Relaxed structures from a DFT study of the reaction SiH2Cl2(g) → SiH2Cl* + Cl* (dissociative adsorption) at two bonded surface atoms (bare Si and bare Si) on otherwise H-covered Si(110)

They can include metastable forms and reference structures, such as a clean host or a free molecule. Learned potentials proposed many of the starting structures, and made any amorphous part.

A slab (Cl2H24Si61), relaxed in r2SCAN+rVV10 with the first 24 atoms held:
87
Lattice="11.5311 0 0 0 10.8716 0 0 0 27.5" pbc="T T F"
H 0 0.499 6
H 3.844 0.499 6
H 7.687 0.499 6
H 1.922 3.578 6
H 5.766 3.578 6
H 9.609 3.578 6
H 0 5.934 6
H 3.844 5.934 6
H 7.687 5.934 6
H 1.922 9.014 6
H 5.766 9.014 6
H 9.609 9.014 6
Si 0 1.359 7.217
Si 3.844 1.359 7.217
Si 7.687 1.359 7.217
Si 1.922 2.718 7.217
Si 5.766 2.718 7.217
Si 9.609 2.718 7.217
Si 0 6.795 7.217
Si 3.844 6.795 7.217
Si 7.687 6.795 7.217
Si 1.922 8.154 7.217
Si 5.766 8.154 7.217
Si 9.609 8.154 7.217
Si 3.842 0.004 9.138
Si 1.924 4.072 9.13
Si 5.765 4.083 9.126
Si 9.613 4.079 9.131
Si 0.007 5.437 9.133
Si 3.839 5.436 9.128
Si 7.689 5.435 9.13
Si 1.922 9.516 9.131
Si 5.761 9.514 9.131
Si 9.609 9.513 9.128
Si 0 10.87 9.129
Si 7.685 10.867 9.122
Si 0.006 1.354 11.049
Si 7.688 1.355 11.037
Si 1.928 2.712 11.047
Si 5.757 2.705 11.037
Si 9.613 2.711 11.044
Si 3.835 6.803 11.039
Si 7.681 6.798 11.046
Si 9.613 8.145 11.04
Si 3.842 1.339 11.081
Si 0.008 6.799 11.053
Si 1.926 8.177 11.064
Si 5.757 8.156 11.053
Si 5.747 4.114 12.949
Si 7.699 10.829 12.925
Si 0.011 0.004 12.977
Si 1.91 4.058 12.97
Si 9.606 4.071 12.961
Si 0 5.43 12.967
Si 3.811 5.444 12.952
Si 7.695 5.435 12.964
Si 1.954 9.541 12.994
Si 5.757 9.503 12.983
Si 9.635 9.499 12.957
Si 3.883 0.056 13.066
Si 5.589 2.397 14.522
Si 7.661 1.338 14.823
Si 11.528 1.385 14.879
Si 1.971 2.669 14.858
Si 9.578 2.702 14.868
Si 0.006 6.798 14.876
Si 3.838 6.8 14.869
Si 7.699 6.796 14.874
Si 5.772 8.129 14.897
Si 9.617 8.142 14.873
Si 1.922 8.151 14.89
Si 3.772 1.157 15.203
H 7.592 0.458 16.026
H 1.9 3.576 16.049
H 11.517 0.504 16.087
H 9.533 3.565 16.089
H 5.828 3.76 16.106
H 0.005 5.928 16.092
H 3.818 5.893 16.061
H 7.728 5.903 16.072
H 1.917 8.996 16.121
H 5.775 8.99 16.117
H 9.609 9.02 16.083
H 3.958 3.389 17.64
Si 5.395 3.684 17.556
Cl 6.492 2.216 18.425
Cl 5.815 5.473 18.427

A slab (Cl2H24Si61), relaxed in r2SCAN+rVV10 with the first 24 atoms held:
87
Lattice="11.5311 0 0 0 10.8716 0 0 0 27.5" pbc="T T F"
H 0 0.499 6
H 3.844 0.499 6
H 7.687 0.499 6
H 1.922 3.578 6
H 5.766 3.578 6
H 9.609 3.578 6
H 0 5.934 6
H 3.844 5.934 6
H 7.687 5.934 6
H 1.922 9.014 6
H 5.766 9.014 6
H 9.609 9.014 6
Si 0 1.359 7.217
Si 3.844 1.359 7.217
Si 7.687 1.359 7.217
Si 1.922 2.718 7.217
Si 5.766 2.718 7.217
Si 9.609 2.718 7.217
Si 0 6.795 7.217
Si 3.844 6.795 7.217
Si 7.687 6.795 7.217
Si 1.922 8.154 7.217
Si 5.766 8.154 7.217
Si 9.609 8.154 7.217
Si 3.842 0.003 9.135
Si 1.924 4.072 9.131
Si 5.766 4.083 9.127
Si 9.613 4.079 9.129
Si 0.007 5.437 9.133
Si 3.84 5.436 9.128
Si 7.689 5.436 9.13
Si 1.922 9.516 9.129
Si 5.761 9.514 9.131
Si 9.609 9.513 9.13
Si -0.001 10.87 9.129
Si 7.685 10.868 9.126
Si 0.005 1.354 11.049
Si 7.686 1.355 11.045
Si 1.927 2.713 11.049
Si 5.756 2.706 11.039
Si 9.612 2.71 11.04
Si 3.836 6.804 11.038
Si 7.681 6.797 11.047
Si 9.612 8.145 11.043
Si 3.842 1.34 11.074
Si 0.009 6.799 11.053
Si 1.927 8.176 11.06
Si 5.759 8.156 11.053
Si 7.699 10.83 12.939
Si 0.012 0.003 12.975
Si 1.913 4.055 12.977
Si 5.74 4.113 12.955
Si 9.608 4.075 12.951
Si 0.004 5.43 12.967
Si 3.808 5.447 12.953
Si 7.692 5.431 12.964
Si 1.954 9.542 12.988
Si 5.758 9.503 12.983
Si 9.635 9.498 12.962
Si 3.885 0.057 13.053
Si 5.57 2.388 14.52
Si 7.657 1.356 14.833
Si 0.002 1.383 14.876
Si 1.981 2.661 14.865
Si 9.59 2.707 14.854
Si 0.008 6.798 14.876
Si 3.831 6.801 14.871
Si 7.693 6.797 14.87
Si 5.765 8.129 14.897
Si 9.616 8.138 14.877
Si 1.92 8.157 14.885
Si 3.77 1.133 15.197
H 7.588 0.507 16.061
H 11.508 0.502 16.085
H 1.927 3.557 16.065
H 9.572 3.584 16.065
H 0.011 5.928 16.092
H 3.809 5.895 16.059
H 7.721 5.902 16.072
H 1.909 9.003 16.116
H 5.778 8.989 16.117
H 9.604 9.014 16.088
H 5.741 3.76 16.183
Si 6.219 3.798 17.617
H 7.683 3.68 17.673
Cl 5.626 5.557 18.442
Cl 5.358 2.228 18.568

A slab (Cl2H24Si61), relaxed in r2SCAN+rVV10 with the first 24 atoms held:
87
Lattice="11.5311 0 0 0 10.8716 0 0 0 27.5" pbc="T T F"
H 0 0.499 6
H 3.844 0.499 6
H 7.687 0.499 6
H 1.922 3.578 6
H 5.766 3.578 6
H 9.609 3.578 6
H 0 5.934 6
H 3.844 5.934 6
H 7.687 5.934 6
H 1.922 9.014 6
H 5.766 9.014 6
H 9.609 9.014 6
Si 0 1.359 7.217
Si 3.844 1.359 7.217
Si 7.687 1.359 7.217
Si 1.922 2.718 7.217
Si 5.766 2.718 7.217
Si 9.609 2.718 7.217
Si 0 6.795 7.217
Si 3.844 6.795 7.217
Si 7.687 6.795 7.217
Si 1.922 8.154 7.217
Si 5.766 8.154 7.217
Si 9.609 8.154 7.217
Si -0.001 0 9.13
Si 3.842 0.004 9.135
Si 1.925 4.073 9.129
Si 5.766 4.083 9.131
Si 9.613 4.079 9.13
Si 0.008 5.435 9.131
Si 3.84 5.436 9.13
Si 7.689 5.435 9.131
Si 1.922 9.516 9.13
Si 5.761 9.514 9.13
Si 9.608 9.513 9.128
Si 7.684 10.869 9.124
Si 0.006 1.358 11.048
Si 7.688 1.358 11.04
Si 1.928 2.717 11.047
Si 5.757 2.71 11.05
Si 9.612 2.714 11.044
Si 3.834 6.8 11.044
Si 9.614 8.14 11.036
Si 5.756 8.152 11.048
Si 3.842 1.345 11.072
Si 0.008 6.794 11.051
Si 7.68 6.794 11.05
Si 1.924 8.174 11.06
Si 9.645 9.495 12.949
Si 7.708 10.818 12.918
Si 0.013 0.008 12.973
Si 3.884 0.052 13.044
Si 1.91 4.059 12.974
Si 5.74 4.119 12.975
Si 9.604 4.075 12.961
Si 0.001 5.432 12.969
Si 7.693 5.438 12.976
Si 3.807 5.451 12.967
Si 1.952 9.54 12.987
Si 5.761 9.505 12.969
Si 5.57 2.36 14.495
Si 7.651 1.334 14.806
Si 11.52 1.386 14.878
Si 1.964 2.67 14.862
Si 9.568 2.701 14.862
Si 0.01 6.803 14.876
Si 3.839 6.812 14.883
Si 7.699 6.815 14.877
Si 5.77 8.145 14.886
Si 1.923 8.161 14.889
Si 9.624 8.15 14.87
Si 3.756 1.143 15.176
H 7.578 0.482 16.032
H 11.507 0.503 16.086
H 1.914 3.57 16.057
H 9.521 3.56 16.085
H 0.009 5.934 16.092
H 3.835 5.921 16.084
H 7.726 5.944 16.09
H 1.905 9.014 16.116
H 5.779 9.015 16.101
H 9.619 9.035 16.075
Cl 6.02 3.815 17.146
H 5.687 1.038 17.858
Si 5.395 2.347 18.461
Cl 3.399 2.54 18.797
H 6.117 2.599 19.719
